Relaxed structures from a DFT study of an O vacancy near the interface of amorphous ZrO2 on amorphous Al2O3

They can include metastable forms and reference structures, such as a clean host or a free molecule. Learned potentials proposed many of the starting structures, and made any amorphous part.

A periodic cell (Al52O157Zr40, charge +2), relaxed in r2SCAN:
249
Lattice="11 0 0 0 11 0 0 0 23.5601" pbc="T T T"
Al 3.369 7.116 0.104
O 0.785 4.493 0.177
Zr 0.115 6.548 0.19
Zr 1.207 9.455 0.345
Zr 4.734 2.215 0.379
O 2.42 0.122 0.605
O 9.647 3.149 0.559
O 3.808 5.379 0.564
Zr 8.185 1.843 0.83
O 9.01 10.996 0.887
O 10.21 8.315 1.042
Zr 8.226 9.092 0.964
Zr 4.608 9.946 1.082
O 1.787 7.541 1.273
O 4.522 7.735 1.411
O 7.423 5.279 1.471
O 0.935 1.934 1.653
O 6.508 9.939 1.743
O 4.449 1.05 1.983
O 5.089 3.619 1.966
Zr 5.303 5.707 1.987
O 10.242 5.865 2.109
Zr 0.093 3.794 2.178
O 0.877 9.786 2.397
O 7.077 1.548 2.552
O 3.449 9.85 2.734
Zr 2.16 0.572 2.764
O 1.682 4.35 3.093
Zr 10.645 8.113 3.074
O 8.584 9.052 3.058
Zr 8.352 5.391 3.302
Zr 2.957 7.944 3.278
O 3.923 6.162 3.429
O 6.664 6.73 3.38
O 9.527 3.634 3.536
Zr 5.238 2.342 3.567
Zr 7.383 10.744 3.649
O 1.218 7.106 3.942
O 9.122 0.766 4.133
O 3.364 1.565 4.121
O 6.983 3.944 4.126
O 9.362 6.978 4.364
O 1.026 0.745 4.458
O 5.986 9.492 4.459
O 4.455 3.89 4.655
Zr 2.704 4.98 4.676
Zr 7.444 7.911 4.884
Zr 8.395 2.536 4.96
O 10.849 8.987 4.993
O 6.539 1.377 5.059
O 3.388 8.371 5.204
Zr 10.417 10.88 5.498
O 8.363 9.78 5.568
O 1.833 3.382 5.658
O 7.505 5.985 5.715
Zr 2.369 1.4 5.982
Zr 5.853 4.72 5.97
Zr 10.9 7.151 6.061
O 1.586 5.911 6.174
Zr 4.75 9.415 6.196
O 4.174 0.395 6.309
O 10.028 1.984 6.26
O 10.177 5.178 6.277
O 4.138 5.855 6.455
O 7.685 3.47 6.649
O 6.512 8.302 6.675
O 1.305 10.871 6.779
O 4.859 3.231 7.175
Zr 0.715 4.117 7.21
Zr 5.739 1.403 7.49
Zr 8.482 5.262 7.53
O 1.089 8.083 7.452
O 9.911 10.457 7.542
O 9.347 7.346 7.622
Zr 7.812 9.706 7.571
O 7.766 0.817 7.652
Zr 2.857 6.888 7.687
O 1.545 2.32 7.921
O 6.418 5.284 7.968
O 3.743 8.728 7.994
O 5.821 10.336 7.965
Zr 9.543 1.619 8.249
O 9.983 3.743 8.422
Zr 0.733 9.874 8.444
O 1.502 5.449 8.552
O 3.986 1.015 8.911
Zr 5.073 4.231 9.015
O 6.16 2.433 9.24
O 4.073 6.067 9.434
O 10.982 0.728 9.51
O 8.376 9.303 9.497
O 8.582 5.602 9.564
Zr 4.286 10.047 9.566
Zr 2.219 1.784 9.788
O 3.192 3.65 9.755
O 2.175 10.433 9.825
Zr 9.446 7.455 9.924
O 0.041 8.717 10.042
O 8.904 2.166 10.104
O 5.75 8.513 10.187
O 2.262 7.404 10.306
Zr 2.102 5.326 10.497
Zr 9.582 4.05 10.611
O 0.802 3.707 10.671
O 5.793 10.974 10.716
Zr 5.582 1.914 11.12
O 5.574 4.069 11.076
O 10.628 6.071 11.114
Zr 4.443 7.28 11.102
Zr 7.257 9.633 11.183
Zr 10.168 0.818 11.457
O 3.661 1.665 11.479
O 3.632 9.128 11.492
O 8.436 7.872 11.613
Zr 1.52 8.933 11.578
O 1.249 1.419 11.753
O 8.194 0.343 11.956
O 8.231 4.484 12.144
O 10.111 2.713 12.242
O 3.215 5.909 12.223
O 6.153 6.602 12.22
Al 6.515 4.877 12.26
O 10.91 10.074 12.321
Al 0.817 3.146 12.397
Al 2.695 1.197 12.911
Al 10.753 6.27 12.891
O 6.459 2.051 12.964
O 1.118 7.441 13.051
Al 7.539 7.381 13.131
O 6.937 9.149 13.177
O 0.619 4.749 13.259
Al 8.124 1.383 13.492
O 2.045 10.512 13.476
O 2.102 2.805 13.626
O 9.081 6.332 13.719
O 4.247 0.573 13.76
O 9.825 0.772 13.83
Al 2.713 6.594 13.83
O 6.601 4.648 14.027
Al 8.389 4.572 14.119
Al 0.267 10.656 14.106
O 3.516 8.211 14.182
Al 5.539 1.527 14.386
Al 3.534 10.019 14.442
O 8.599 2.842 14.464
O 4.344 5.905 14.656
O 7.015 0.537 14.922
Al 1.45 4.042 14.884
O 6.751 7.351 14.911
Al 6.85 9.642 14.857
Al 10.124 2.076 15.193
Al 5.349 4.64 15.239
Al 4.883 7.553 15.204
O 0.707 1.116 15.31
O 1.913 5.789 15.275
O 5.073 2.862 15.448
O 10.815 9.564 15.422
O 5.189 9.5 15.492
O 10.767 3.781 15.555
O 8.267 9.156 15.769
O 8.39 5.184 16
O 3.105 10.844 15.967
Al 8.179 7.302 16.099
O 2.319 3.155 16.226
Al 2.134 1.304 16.293
O 9.233 1.098 16.367
O 9.943 7.033 16.468
Al 9.366 10.337 16.579
Al 10.185 5.121 16.672
Al 0.056 8.393 16.719
Al 7.457 1.081 16.78
O 4.32 7.365 16.866
O 5.785 4.754 17.027
Al 2.198 6.193 17.013
O 5.499 0.817 17.116
Al 4.416 10.334 17.149
Al 5.346 2.568 17.237
O 7.148 2.705 17.406
Al 7.612 4.437 17.427
O 1.614 7.862 17.384
O 0.668 5.424 17.588
O 7.312 7.34 17.678
O 7.941 10.761 17.812
O 10.386 9.674 17.85
O 2.565 1.504 17.979
Al 2.499 3.355 18.003
Al 5.565 7.675 18.026
O 3.152 5.145 18.078
O 9.537 4.181 18.155
O 5.535 9.405 18.296
O 3.018 10.04 18.377
O 4.349 3.14 18.601
Al 4.867 4.987 18.616
Al 2.143 8.643 18.897
Al 6.99 10.045 19.049
O 7.53 5.202 19.053
O 1.165 3.475 19.212
Al 0.182 4.987 19.276
O 5.235 6.581 19.341
Al 8.045 7.019 19.371
Al 2.721 0.441 19.483
Al 10.695 10.374 19.455
O 9.766 6.664 19.653
O 0.908 0.59 19.752
Al 8.753 4.172 19.775
O 7.872 8.805 19.869
O 0.647 8.938 19.854
O 1.143 6.163 20.222
O 3.033 7.893 20.196
O 6.646 0.343 20.25
O 5.368 4.391 20.384
O 9.486 0.121 20.487
O 2.8 1.923 20.533
Al 1.067 2.233 20.462
O 7.759 2.919 20.524
Al 4.006 3.166 20.583
Al 0.012 7.479 20.614
Al 8.114 1.196 20.703
O 10.187 4.152 20.767
O 3.765 10.552 20.775
Al 2.728 6.276 21.024
O 7.3 6.836 21.025
Al 5.732 6.034 21.1
O 3.031 4.487 21.35
Al 4.024 8.8 21.395
Al 5.287 0.179 21.451
O 5.136 2.171 21.558
Al 6.46 3.404 21.707
Al 7.346 8.494 21.652
O 5.735 9.284 21.679
O 4.377 6.904 21.928
O 0.511 2.442 22.138
O 0.13 7.994 22.308
O 8.474 1.29 22.398
O 6.521 5.014 22.445
O 8.563 9.477 22.46
Al 9.561 10.905 22.484
Al 10.398 3.853 22.596
O 2.025 6.313 22.686
O 9.491 5.51 22.913
O 0.262 10.984 22.925
Al 2.546 4.52 23.127
O 3.19 8.896 23.06
O 5.175 0.305 23.221
O 2.848 2.748 23.436
O 6.663 2.736 23.426
Al 7.789 5.84 23.357
Al 1.373 1.508 23.487
O 7.367 7.559 23.482

A periodic cell (Al52O157Zr40, charge +2), relaxed in r2SCAN:
249
Lattice="11 0 0 0 11 0 0 0 23.5601" pbc="T T T"
O 0.774 4.507 0.157
Zr 0.083 6.548 0.237
Zr 1.147 9.492 0.301
Zr 4.671 2.309 0.442
O 3.981 5.316 0.447
O 2.381 0.128 0.53
O 9.641 3.077 0.533
O 7.004 7.163 0.466
Zr 8.111 1.803 0.766
O 8.787 10.897 0.905
O 9.884 8.139 1.01
Zr 7.947 8.895 0.953
Zr 4.465 10.007 1.062
O 1.386 7.654 1.489
O 4.378 7.716 1.452
O 0.911 1.931 1.642
O 7.471 4.929 1.555
O 6.326 9.878 1.765
Zr 5.443 5.749 1.949
O 4.328 1.062 2.002
O 5.058 3.633 2.061
O 10.215 5.72 2.102
Zr 0.061 3.767 2.196
O 0.617 9.969 2.27
O 6.988 1.503 2.508
O 3.251 9.806 2.691
Zr 2.081 0.592 2.758
Zr 10.643 8.223 2.936
O 1.711 4.332 3.023
O 8.491 9.05 3.045
Zr 8.4 5.331 3.343
O 6.73 6.681 3.349
Zr 2.978 7.859 3.265
O 3.974 6.09 3.399
Zr 5.222 2.297 3.591
O 9.58 3.596 3.643
Zr 7.364 10.729 3.577
O 1.187 7.085 3.962
O 3.323 1.566 4.131
O 9.079 0.73 4.166
O 7.008 3.899 4.19
O 9.424 7.001 4.312
O 1.002 0.743 4.471
O 6.005 9.491 4.459
Zr 2.764 4.855 4.619
O 4.483 3.816 4.74
Zr 7.492 7.908 4.871
O 10.924 9.044 4.874
Zr 8.384 2.502 5.015
O 6.534 1.364 5.084
O 3.414 8.319 5.167
Zr 10.401 10.855 5.508
O 1.75 3.342 5.597
O 8.422 9.673 5.627
O 7.567 5.97 5.713
Zr 0.13 7.141 5.782
Zr 2.378 1.384 5.983
Zr 5.907 4.693 6.002
O 1.711 5.839 6.121
Zr 4.779 9.376 6.18
O 4.209 0.358 6.287
O 10.07 1.972 6.279
O 10.231 5.391 6.419
O 4.225 5.836 6.49
O 6.491 8.244 6.637
O 7.762 3.478 6.705
O 1.351 10.836 6.776
O 4.908 3.188 7.197
Zr 0.727 4.116 7.198
O 1.055 8.005 7.397
Zr 5.78 1.33 7.466
O 9.952 10.402 7.541
O 7.798 0.753 7.623
Zr 8.491 5.321 7.585
Zr 7.878 9.523 7.631
Zr 2.909 6.83 7.681
O 1.652 2.353 7.887
O 8.963 7.529 7.885
O 6.442 5.257 8.007
O 3.739 8.689 7.985
O 5.862 10.26 7.972
Zr 9.514 1.613 8.222
O 9.995 3.741 8.408
Zr 0.773 9.81 8.398
O 1.565 5.402 8.543
O 4.02 0.945 8.863
Zr 5.079 4.185 9.02
O 6.2 2.39 9.231
O 0.046 0.747 9.417
O 4.103 6.039 9.435
O 8.621 5.571 9.632
O 8.482 9.501 9.645
Zr 4.349 9.991 9.553
Zr 2.3 1.731 9.73
O 3.182 3.636 9.818
O 2.214 10.367 9.815
Zr 9.437 7.509 9.961
O 8.973 2.167 10.143
O 0.068 8.735 10.064
O 5.837 8.461 10.2
O 2.262 7.37 10.298
Zr 2.071 5.315 10.523
Zr 9.589 4.069 10.623
O 0.714 3.696 10.688
O 5.834 10.944 10.732
Zr 5.677 1.895 11.116
O 5.626 4.067 11.062
O 10.665 6.08 11.104
Zr 4.523 7.207 11.097
Zr 10.229 0.768 11.318
Zr 7.295 9.649 11.257
O 3.754 1.615 11.415
Zr 1.591 8.916 11.536
O 3.698 9.057 11.458
O 1.34 1.392 11.661
O 8.44 7.851 11.661
O 8.29 0.349 12.031
O 8.281 4.4 12.208
O 3.236 5.909 12.23
Al 6.548 4.794 12.318
O 6.194 6.535 12.28
O 10.938 10.138 12.333
Al 0.855 3.073 12.371
O 10.21 2.431 12.471
Al 2.777 1.195 12.841
O 6.509 2.17 12.942
Al 10.783 6.254 12.875
O 1.14 7.44 13.042
O 0.661 4.719 13.197
Al 7.56 7.352 13.181
O 6.99 9.121 13.243
O 2.139 10.48 13.396
O 2.209 2.83 13.539
Al 8.143 1.309 13.573
O 9.133 6.265 13.74
O 4.282 0.628 13.753
Al 2.729 6.62 13.829
Al 0.376 10.633 14.03
O 6.617 4.614 14.109
Al 8.411 4.521 14.171
O 3.564 8.212 14.156
O 9.621 0.422 14.345
Al 5.593 1.594 14.351
Al 3.611 10.033 14.416
O 8.663 2.788 14.493
O 4.331 5.884 14.692
O 6.951 0.549 14.763
Al 1.502 4.056 14.796
Al 6.837 9.8 14.86
O 6.813 7.356 14.969
O 0.804 1.172 15.071
Al 10.201 2.121 15.148
Al 4.902 7.555 15.211
Al 5.334 4.611 15.308
O 1.843 5.82 15.278
O 0 9.532 15.36
O 10.811 3.849 15.491
O 5.194 9.522 15.477
O 5.116 2.792 15.581
O 8.211 9.406 15.922
O 3.139 10.862 15.942
O 8.463 5.082 16.079
Al 9.609 10.575 16.085
Al 2.169 1.333 16.188
O 2.316 3.179 16.162
Al 8.149 7.578 16.166
Al 10.203 5.275 16.45
O 9.889 7.15 16.388
O 9.64 1.304 16.643
Al 0 8.491 16.774
O 4.274 7.46 16.853
O 5.753 4.999 17.028
Al 2.054 6.193 17.022
Al 4.356 10.245 17.182
Al 5.443 2.323 17.329
O 1.524 7.854 17.421
O 7.098 2.901 17.461
Al 7.468 4.659 17.479
O 5.492 0.618 17.61
O 0.454 5.462 17.651
O 7.294 7.32 17.675
O 10.248 9.851 17.701
Al 8.629 2.094 17.776
O 2.475 1.501 17.9
Al 2.494 3.324 17.954
O 3.031 5.154 18.046
Al 5.543 7.655 18.016
O 9.38 3.606 18.322
O 5.514 9.358 18.277
O 2.947 10.039 18.369
O 4.327 3.154 18.488
Al 4.751 4.982 18.561
O 8.179 0.744 18.756
Al 6.758 10.538 18.806
Al 2.08 8.657 18.908
O 7.685 5.33 19.122
O 1.17 3.521 19.192
O 5.163 6.553 19.297
Al 2.609 0.466 19.421
Al 0.232 5.014 19.388
Al 8.054 7.233 19.361
Al 10.534 10.431 19.394
O 7.749 9.131 19.551
O 0.777 0.665 19.664
O 9.739 6.907 19.686
O 0.574 9.023 19.776
Al 8.699 4.125 19.881
O 2.959 7.927 20.224
O 5.311 4.399 20.338
O 1.099 6.244 20.308
O 6.477 0.298 20.432
O 2.751 1.963 20.439
Al 1.012 2.259 20.427
Al 8.1 1.052 20.6
O 7.737 2.856 20.58
Al 3.936 3.218 20.601
Al 10.992 7.615 20.663
O 9.516 10.909 20.744
O 10.191 4.266 20.78
O 3.594 10.609 20.801
O 7.161 7.198 20.934
Al 5.798 6.08 21.005
Al 2.705 6.314 21.074
Al 7.164 8.928 21.235
O 2.946 4.524 21.354
Al 3.906 8.889 21.387
Al 5.1 0.279 21.523
O 5.021 2.235 21.601
Al 6.434 3.372 21.694
O 5.552 9.366 21.782
O 4.398 6.891 21.861
O 0.471 2.449 22.101
O 6.746 5.04 22.214
O 8.309 1.188 22.386
O 0.178 8.088 22.363
O 8.31 9.327 22.501
Al 10.39 3.863 22.619
Al 9.391 10.781 22.587
O 2.083 6.375 22.81
O 0.11 0.012 23.04
O 9.47 5.508 22.956
O 3.156 8.854 23.081
Al 2.541 4.537 23.153
O 5.09 0.402 23.28
O 2.786 2.766 23.436
O 6.586 2.82 23.433
Al 1.291 1.507 23.474
Al 7.787 5.668 23.494
Al 3.616 7.063 23.518

A periodic cell (Al52O157Zr40, charge +2), relaxed in r2SCAN:
249
Lattice="11 0 0 0 11 0 0 0 23.5601" pbc="T T T"
O 0.872 4.508 0.213
Zr 0.221 6.576 0.304
O 7.133 7.092 0.346
Zr 1.141 9.538 0.317
O 4.069 5.322 0.378
O 2.403 0.158 0.522
Zr 4.665 2.306 0.461
O 9.675 3.126 0.546
Zr 8.119 1.865 0.759
Zr 7.985 8.864 0.912
O 8.767 10.944 0.88
O 9.967 8.206 1.007
Zr 4.496 10 1.031
O 4.445 7.711 1.417
O 7.55 4.899 1.527
O 1.478 7.711 1.548
O 0.966 1.962 1.654
O 6.364 9.843 1.72
Zr 5.488 5.727 1.932
O 4.34 1.063 2.019
O 5.062 3.646 2.071
O 10.278 5.759 2.134
Zr 0.122 3.788 2.222
O 0.639 10.015 2.295
O 6.991 1.517 2.476
O 3.291 9.807 2.668
Zr 2.114 0.597 2.767
Zr 10.673 8.259 2.957
O 8.523 9.066 3.018
O 1.755 4.369 3.056
Zr 3.018 7.865 3.249
Zr 8.445 5.351 3.342
O 6.793 6.705 3.281
O 4.024 6.095 3.381
Zr 7.387 10.739 3.529
Zr 5.234 2.298 3.601
O 9.613 3.612 3.648
O 1.22 7.115 3.983
O 9.089 0.743 4.149
O 3.346 1.569 4.149
O 7.034 3.923 4.171
O 9.446 7.031 4.317
O 6.027 9.516 4.435
O 1.021 0.768 4.478
O 4.51 3.825 4.74
Zr 2.809 4.891 4.654
Zr 7.507 7.935 4.85
O 10.947 9.071 4.885
Zr 8.396 2.517 5.003
O 6.551 1.38 5.056
O 3.443 8.331 5.155
Zr 10.409 10.88 5.504
O 1.787 3.364 5.608
O 8.442 9.677 5.617
O 7.569 5.999 5.69
Zr 0.145 7.16 5.785
Zr 2.387 1.399 5.995
Zr 5.93 4.701 5.993
O 1.715 5.855 6.136
Zr 4.791 9.39 6.174
O 4.217 0.369 6.299
O 10.076 1.991 6.268
O 10.234 5.411 6.411
O 4.221 5.833 6.482
O 6.499 8.266 6.618
O 7.767 3.506 6.687
O 1.352 10.853 6.785
O 4.916 3.192 7.187
Zr 0.726 4.128 7.191
O 1.064 8.019 7.403
Zr 5.779 1.336 7.482
O 9.948 10.419 7.536
O 7.799 0.771 7.605
Zr 8.497 5.347 7.579
Zr 7.883 9.538 7.627
Zr 2.909 6.842 7.691
O 1.634 2.363 7.893
O 8.956 7.549 7.892
O 6.444 5.275 7.993
O 3.744 8.698 7.973
O 5.865 10.268 7.985
Zr 9.518 1.626 8.216
O 9.991 3.759 8.397
Zr 0.765 9.822 8.401
O 1.551 5.411 8.544
O 4.013 0.959 8.886
Zr 5.075 4.199 9
O 6.193 2.401 9.23
O 0.038 0.751 9.415
O 4.093 6.047 9.431
O 8.612 5.587 9.622
Zr 4.329 9.993 9.557
Zr 2.274 1.739 9.742
O 8.454 9.521 9.652
O 3.184 3.639 9.804
O 2.205 10.368 9.817
Zr 9.414 7.522 9.977
O 8.967 2.175 10.121
O 0.049 8.739 10.059
O 5.8 8.473 10.203
O 2.252 7.374 10.288
Zr 2.066 5.312 10.514
Zr 9.586 4.08 10.612
O 0.722 3.688 10.69
O 5.784 10.951 10.754
O 5.617 4.09 11.038
Zr 5.619 1.91 11.107
O 10.641 6.083 11.115
Zr 4.495 7.214 11.105
Zr 10.185 0.756 11.309
Zr 7.258 9.66 11.266
O 3.704 1.638 11.441
Zr 1.555 8.907 11.546
O 3.664 9.048 11.495
O 1.305 1.365 11.662
O 8.409 7.88 11.67
O 8.23 0.37 12.014
O 8.287 4.407 12.162
O 3.195 5.914 12.238
Al 6.575 4.831 12.254
O 6.177 6.563 12.275
O 10.888 10.127 12.329
Al 0.818 3.052 12.369
O 10.181 2.405 12.456
Al 2.726 1.166 12.851
O 6.421 2.161 12.942
Al 10.733 6.242 12.9
O 1.103 7.431 13.033
O 0.555 4.672 13.214
Al 7.54 7.375 13.203
O 6.946 9.14 13.265
O 2.079 10.449 13.414
Al 8.053 1.317 13.559
O 2.156 2.807 13.552
O 9.067 6.282 13.724
O 4.224 0.582 13.76
Al 2.674 6.614 13.842
O 6.601 4.624 14.029
Al 0.31 10.623 14.031
Al 8.386 4.557 14.205
O 9.541 0.422 14.32
O 3.505 8.191 14.263
Al 5.511 1.578 14.357
O 8.613 2.801 14.44
Al 3.535 10.017 14.462
O 4.266 5.862 14.692
O 6.87 0.551 14.764
Al 1.426 4.03 14.789
Al 6.747 9.805 14.89
O 6.776 7.39 14.999
O 0.743 1.139 15.092
Al 10.121 2.051 15.098
Al 5.314 4.565 15.178
O 1.712 5.81 15.221
Al 4.887 7.508 15.255
O 10.897 9.568 15.359
O 10.791 3.684 15.527
O 5.038 2.791 15.569
O 5.114 9.504 15.573
O 8.078 9.495 16.017
O 3.084 10.906 15.959
O 8.409 5.026 16.085
Al 9.511 10.614 16.101
Al 2.111 1.372 16.203
O 2.263 3.199 16.172
Al 8.107 7.654 16.224
O 9.765 7.34 16.496
O 9.485 1.337 16.612
Al 9.985 4.595 16.789
Al 10.895 8.584 16.799
O 5.745 4.98 16.855
Al 1.556 6.191 16.936
O 4.437 7.225 16.957
Al 4.295 10.376 17.223
Al 5.311 2.464 17.396
O 1.437 7.894 17.389
O 6.987 2.918 17.524
Al 7.396 4.656 17.535
O 5.356 0.748 17.726
O 0.141 5.489 17.716
O 7.252 7.312 17.724
O 10.249 9.991 17.718
Al 8.511 2.116 17.805
O 2.714 5.263 17.838
O 2.54 1.573 17.908
Al 4.418 5.514 17.885
Al 2.436 3.401 17.98
O 9.326 3.651 18.143
Al 5.603 7.755 18.136
O 5.454 9.44 18.305
O 2.887 10.068 18.374
O 4.275 3.503 18.547
O 8.136 0.713 18.74
Al 6.776 10.532 18.823
Al 2.012 8.675 18.89
O 1.081 3.574 19.181
O 7.66 5.353 19.158
O 5.049 6.468 19.234
Al 2.638 0.526 19.437
Al 8.051 7.224 19.39
Al 10.559 10.493 19.409
Al 0.08 5.043 19.476
O 7.741 9.086 19.526
O 0.819 0.707 19.698
O 0.507 9.021 19.769
O 9.671 6.846 19.902
O 2.918 7.961 20.202
O 1.049 6.267 20.319
O 2.796 2.06 20.393
Al 1.053 2.323 20.436
O 7.676 2.783 20.396
Al 8.433 4.384 20.408
O 6.58 0.105 20.536
Al 4.033 3.316 20.544
Al 8.114 1.063 20.576
Al 10.972 7.646 20.736
O 9.53 10.952 20.748
O 10.136 4.219 20.822
O 3.598 10.638 20.797
O 5.402 4.442 20.909
Al 5.662 6.155 20.883
O 7.024 7.232 20.914
Al 2.66 6.337 21.054
Al 7.107 9.014 21.223
O 2.906 4.56 21.287
Al 3.85 8.922 21.398
Al 5.114 0.287 21.528
O 5.087 2.128 21.456
Al 6.499 3.278 21.707
O 4.356 6.947 21.819
O 5.492 9.351 21.866
O 7.598 4.736 21.986
O 0.527 2.489 22.116
O 8.323 1.289 22.369
O 0.273 8.14 22.404
O 8.305 9.368 22.473
Al 9.383 10.844 22.594
Al 10.471 3.897 22.656
O 2.12 6.382 22.82
O 9.7 5.602 23.001
O 0.107 0.064 23.055
Al 2.601 4.543 23.106
O 3.135 8.87 23.097
O 5.124 0.429 23.291
O 2.829 2.777 23.392
Al 1.32 1.535 23.479
O 6.533 2.883 23.454
Al 7.998 5.604 23.479
Al 3.656 7.08 23.502

A periodic cell (Al52O157Zr40), relaxed in r2SCAN:
249
Lattice="11 0 0 0 11 0 0 0 23.5601" pbc="T T T"
Al 7.96 5.64 0.01
O 0.849 4.543 0.218
Zr 0.199 6.599 0.299
Zr 1.144 9.555 0.3
Zr 4.643 2.22 0.401
O 4.028 5.379 0.391
O 7.035 7.092 0.446
O 2.388 0.191 0.523
O 9.656 3.157 0.58
Zr 8.143 1.841 0.758
O 8.739 10.911 0.903
O 9.924 8.187 1.044
Zr 7.95 8.857 0.984
Zr 4.481 10.004 1.056
O 4.398 7.751 1.423
O 1.462 7.731 1.542
O 7.516 4.907 1.595
O 0.935 1.978 1.667
O 6.336 9.845 1.778
Zr 5.458 5.737 1.924
O 4.349 1.033 2.005
O 5.023 3.638 2.036
Zr 0.088 3.819 2.236
O 10.256 5.77 2.179
O 0.616 10.027 2.284
O 7.001 1.519 2.495
O 3.246 9.822 2.687
Zr 2.088 0.613 2.771
Zr 10.657 8.27 2.97
O 1.722 4.37 3.096
O 8.509 9.075 3.063
Zr 2.99 7.874 3.248
O 6.758 6.72 3.317
Zr 8.413 5.354 3.399
O 3.994 6.101 3.374
Zr 5.23 2.319 3.567
Zr 7.371 10.76 3.571
O 9.593 3.619 3.681
O 1.194 7.139 3.99
O 3.335 1.579 4.135
O 9.094 0.749 4.158
O 7.006 3.91 4.189
O 9.428 7.044 4.348
O 1.012 0.773 4.494
O 6.01 9.513 4.457
O 4.501 3.824 4.742
Zr 2.806 4.899 4.671
Zr 7.492 7.939 4.869
O 10.924 9.08 4.905
Zr 8.383 2.51 5.027
O 6.547 1.367 5.057
O 3.424 8.336 5.156
Zr 10.4 10.891 5.529
O 8.415 9.708 5.632
O 1.812 3.363 5.653
O 7.563 5.982 5.684
Zr 0.117 7.165 5.81
Zr 2.385 1.389 6.008
Zr 5.91 4.698 6.008
O 1.695 5.868 6.134
Zr 4.776 9.39 6.175
O 4.208 0.369 6.283
O 10.049 1.981 6.295
O 10.226 5.387 6.415
O 4.204 5.845 6.457
O 6.486 8.257 6.634
O 7.746 3.501 6.702
O 1.334 10.854 6.801
O 4.911 3.193 7.205
Zr 0.715 4.123 7.212
O 1.053 8.032 7.409
Zr 5.761 1.335 7.508
O 7.784 0.774 7.641
Zr 8.486 5.336 7.59
Zr 7.859 9.551 7.633
O 9.934 10.432 7.559
Zr 2.895 6.853 7.691
O 8.978 7.536 7.847
O 1.571 2.336 7.923
O 6.427 5.273 7.996
O 3.729 8.706 7.97
O 5.843 10.272 7.972
Zr 9.521 1.606 8.271
O 9.985 3.751 8.417
Zr 0.732 9.831 8.437
O 1.555 5.416 8.533
O 3.954 0.956 8.848
Zr 5.089 4.17 9.04
O 6.152 2.36 9.275
O 4.101 6.031 9.42
O 10.986 0.726 9.519
O 8.586 5.591 9.615
O 8.439 9.489 9.626
Zr 4.294 10.018 9.552
Zr 2.229 1.749 9.779
O 3.205 3.628 9.788
O 2.174 10.398 9.828
Zr 9.405 7.508 9.953
O 0.054 8.703 10.05
O 8.912 2.179 10.126
O 5.799 8.483 10.16
O 2.285 7.392 10.255
Zr 2.102 5.327 10.499
O 0.791 3.703 10.63
Zr 9.591 4.062 10.634
O 5.764 10.951 10.719
O 5.607 4.038 11.084
O 10.629 6.086 11.088
Zr 4.496 7.246 11.072
Zr 5.618 1.886 11.192
Zr 7.241 9.659 11.243
O 3.685 1.594 11.445
Zr 10.146 0.821 11.464
O 3.671 9.085 11.459
O 8.401 7.877 11.639
Zr 1.551 8.948 11.561
O 1.268 1.406 11.744
O 8.155 0.393 11.981
O 8.263 4.465 12.177
O 3.238 5.915 12.194
O 6.159 6.544 12.226
O 10.158 2.687 12.28
Al 0.859 3.139 12.343
Al 6.538 4.816 12.303
O 10.927 10.1 12.315
Al 2.716 1.209 12.911
Al 10.741 6.297 12.859
O 6.433 2.135 13.019
O 1.125 7.457 12.998
O 0.652 4.784 13.159
Al 7.514 7.36 13.151
O 6.888 9.1 13.203
O 2.102 10.456 13.426
O 2.205 2.908 13.501
Al 8.079 1.329 13.58
O 9.09 6.343 13.722
O 4.246 0.627 13.801
Al 2.717 6.602 13.778
O 9.764 0.698 13.926
O 6.615 4.591 14.06
Al 0.298 10.666 14.087
Al 8.407 4.547 14.202
O 3.551 8.178 14.151
Al 5.591 1.511 14.466
O 8.615 2.804 14.493
Al 3.575 10.022 14.456
O 4.349 5.79 14.664
O 6.979 0.432 14.751
Al 1.441 4.128 14.755
O 6.718 7.296 14.914
Al 6.821 9.662 14.887
O 0.841 1.201 15.059
Al 10.181 2.101 15.141
O 1.881 5.874 15.207
Al 4.876 7.462 15.171
Al 5.398 4.54 15.305
O 10.748 3.87 15.44
O 10.84 9.62 15.427
O 5.143 9.473 15.523
O 5.202 2.73 15.704
O 8.257 9.114 15.759
O 8.398 5.23 15.993
O 3.103 10.906 15.968
O 2.224 3.239 16.086
Al 8.172 7.256 16.078
Al 2.161 1.414 16.217
O 9.96 7.063 16.488
Al 9.256 10.434 16.533
O 9.684 1.225 16.594
Al 10.22 5.198 16.621
Al 10.991 8.479 16.747
O 4.183 7.245 16.826
Al 2.274 6.279 16.935
O 5.92 4.893 16.987
Al 4.264 10.315 17.234
O 1.547 7.882 17.405
Al 5.609 2.347 17.515
O 0.779 5.316 17.526
O 7.342 2.798 17.574
Al 7.728 4.568 17.616
O 7.245 7.25 17.637
O 7.841 10.973 17.573
O 5.271 0.67 17.772
Al 1.949 3.602 17.83
O 2.409 1.748 17.933
O 3.111 5.024 17.93
O 10.26 9.722 17.853
Al 8.611 1.582 17.976
Al 5.492 7.573 17.961
O 9.516 4.513 18.133
Al 4.79 4.94 18.334
O 5.355 9.264 18.256
O 2.827 10.143 18.369
Al 6.704 10.349 18.738
O 4.774 3.258 18.851
Al 2.01 8.722 18.907
O 0.872 3.55 19.248
O 5.082 6.424 19.248
Al 10.87 5.054 19.331
O 7.477 5.314 19.279
Al 2.638 0.609 19.416
Al 7.963 7.166 19.355
O 7.649 8.987 19.546
Al 10.576 10.463 19.481
O 0.836 0.656 19.785
O 9.642 6.868 19.778
O 0.564 9.019 19.864
O 2.936 7.946 20.172
O 6.666 0.301 20.292
O 0.975 6.232 20.267
O 2.739 2.087 20.447
Al 8.296 1.203 20.512
Al 0.985 2.304 20.458
O 7.576 2.864 20.542
Al 4.017 3.269 20.61
Al 8.334 4.446 20.551
Al 10.933 7.617 20.703
O 3.664 10.677 20.737
O 9.46 10.745 20.785
O 10.034 4.302 20.904
Al 5.663 6.174 20.944
Al 2.587 6.332 21.005
O 7.097 7.144 21.02
O 5.306 4.485 21.085
Al 7.179 8.896 21.248
O 2.861 4.571 21.288
Al 3.889 8.948 21.335
Al 5.23 0.285 21.426
O 5.04 2.13 21.6
O 5.568 9.402 21.673
Al 6.438 3.312 21.809
O 4.367 7.016 21.828
O 0.474 2.502 22.146
O 7.507 4.769 22.132
O 8.419 1.292 22.363
O 0.208 8.128 22.402
O 8.266 9.31 22.556
Al 9.355 10.78 22.599
Al 10.428 3.927 22.662
O 2.097 6.421 22.791
O 0.08 0.054 23.073
Al 2.583 4.572 23.1
O 9.646 5.642 23.073
O 3.159 8.922 23.061
O 5.152 0.336 23.248
O 2.806 2.807 23.418
Al 1.29 1.565 23.49
O 6.534 2.825 23.525
Al 3.632 7.123 23.478
